Relaxed structures from a DFT study of Ru(C6H6)(chd) adsorbed on Ru(0001) precovered with 1.3 chd per nm²

They can include metastable forms and reference structures, such as a clean host or a free molecule. Learned potentials proposed many of the starting structures, and made any amorphous part.

A slab (C12H16Ru100), relaxed in rev-vdW-DF2 with the first 50 atoms held:
128
Lattice="13.5531 0 0 -6.7765 11.7373 0 0 0 30" pbc="T T F"
Ru 0 1.565 6
Ru 2.711 1.565 6
Ru 5.421 1.565 6
Ru 8.132 1.565 6
Ru 10.842 1.565 6
Ru -1.355 3.912 6
Ru 1.355 3.912 6
Ru 4.066 3.912 6
Ru 6.777 3.912 6
Ru 9.487 3.912 6
Ru -2.711 6.26 6
Ru 0 6.26 6
Ru 2.711 6.26 6
Ru 5.421 6.26 6
Ru 8.132 6.26 6
Ru -4.066 8.607 6
Ru -1.355 8.607 6
Ru 1.355 8.607 6
Ru 4.066 8.607 6
Ru 6.776 8.607 6
Ru -5.421 10.955 6
Ru -2.711 10.955 6
Ru 0 10.955 6
Ru 2.711 10.955 6
Ru 5.421 10.955 6
Ru 1.355 0.782 8.138
Ru 4.066 0.782 8.138
Ru 6.777 0.782 8.138
Ru 9.487 0.782 8.138
Ru 12.198 0.782 8.138
Ru 0 3.13 8.138
Ru 2.711 3.13 8.138
Ru 5.421 3.13 8.138
Ru 8.132 3.13 8.138
Ru 10.843 3.13 8.138
Ru -1.355 5.477 8.138
Ru 1.355 5.477 8.138
Ru 4.066 5.477 8.138
Ru 6.777 5.477 8.138
Ru 9.487 5.477 8.138
Ru -2.711 7.825 8.138
Ru 0 7.825 8.138
Ru 2.711 7.825 8.138
Ru 5.421 7.825 8.138
Ru 8.132 7.825 8.138
Ru -4.066 10.172 8.138
Ru -1.355 10.172 8.138
Ru 1.355 10.172 8.138
Ru 4.066 10.172 8.138
Ru 6.777 10.172 8.138
Ru 0 1.557 10.285
Ru 2.71 1.561 10.273
Ru 5.421 1.566 10.276
Ru 8.132 1.569 10.28
Ru 10.845 1.567 10.28
Ru -1.351 3.915 10.272
Ru 1.355 3.913 10.265
Ru 4.07 3.918 10.264
Ru 6.776 3.918 10.275
Ru 9.491 3.913 10.275
Ru 8.126 6.248 10.267
Ru -2.717 6.26 10.259
Ru 0.008 6.26 10.261
Ru 2.713 6.251 10.262
Ru 5.417 6.257 10.252
Ru -4.079 8.607 10.292
Ru -1.355 8.611 10.269
Ru 1.351 8.61 10.275
Ru 4.061 8.617 10.287
Ru 6.791 8.601 10.284
Ru 5.422 10.949 10.279
Ru -5.424 10.956 10.268
Ru -2.709 10.961 10.281
Ru 0.004 10.957 10.262
Ru 2.713 10.961 10.281
Ru 1.362 0.778 12.343
Ru 4.067 0.786 12.344
Ru 6.782 0.784 12.34
Ru 9.498 0.794 12.346
Ru 12.195 0.769 12.347
Ru 0.013 3.083 12.33
Ru 2.732 3.114 12.329
Ru 5.409 3.103 12.331
Ru 8.134 3.095 12.331
Ru 10.83 3.126 12.336
Ru 4.052 5.442 12.323
Ru 9.523 5.464 12.35
Ru 2.709 7.837 12.333
Ru 5.403 7.834 12.334
Ru -2.689 7.88 12.309
Ru -4.044 10.193 12.336
Ru -1.364 10.211 12.327
Ru 1.367 10.21 12.327
Ru 4.058 10.194 12.337
Ru 6.777 10.2 12.334
Ru 1.355 5.415 12.373
Ru -1.324 5.467 12.365
Ru 8.175 7.837 12.437
Ru 0.008 7.862 12.394
Ru 6.742 5.444 12.461
H 5.15 7.996 14.204
C 8.515 6.511 14.342
H 2.439 7.698 14.347
C -0.709 5.644 14.443
C 0.705 5.17 14.451
C 7.457 5.516 14.517
H 9.558 6.148 14.49
C -0.866 7.084 14.478
C 6.095 5.938 14.569
C 8.24 7.904 14.609
C 0.251 7.979 14.573
H 0.759 4.097 14.71
H -1.864 7.493 14.703
H 7.742 4.522 14.873
H 5.376 5.192 14.921
C 5.769 7.371 14.949
H -4.456 8.519 14.906
H 0.001 9.003 14.87
H -1.463 5.054 14.986
C 1.59 7.475 15.075
H 6.734 9.275 15.33
H 2.627 5.589 15.391
C 1.597 5.981 15.394
C 6.977 8.201 15.389
H 5.017 7.345 15.76
H 1.895 8.069 15.957
H 1.206 5.849 16.425
H 7.179 7.979 16.457
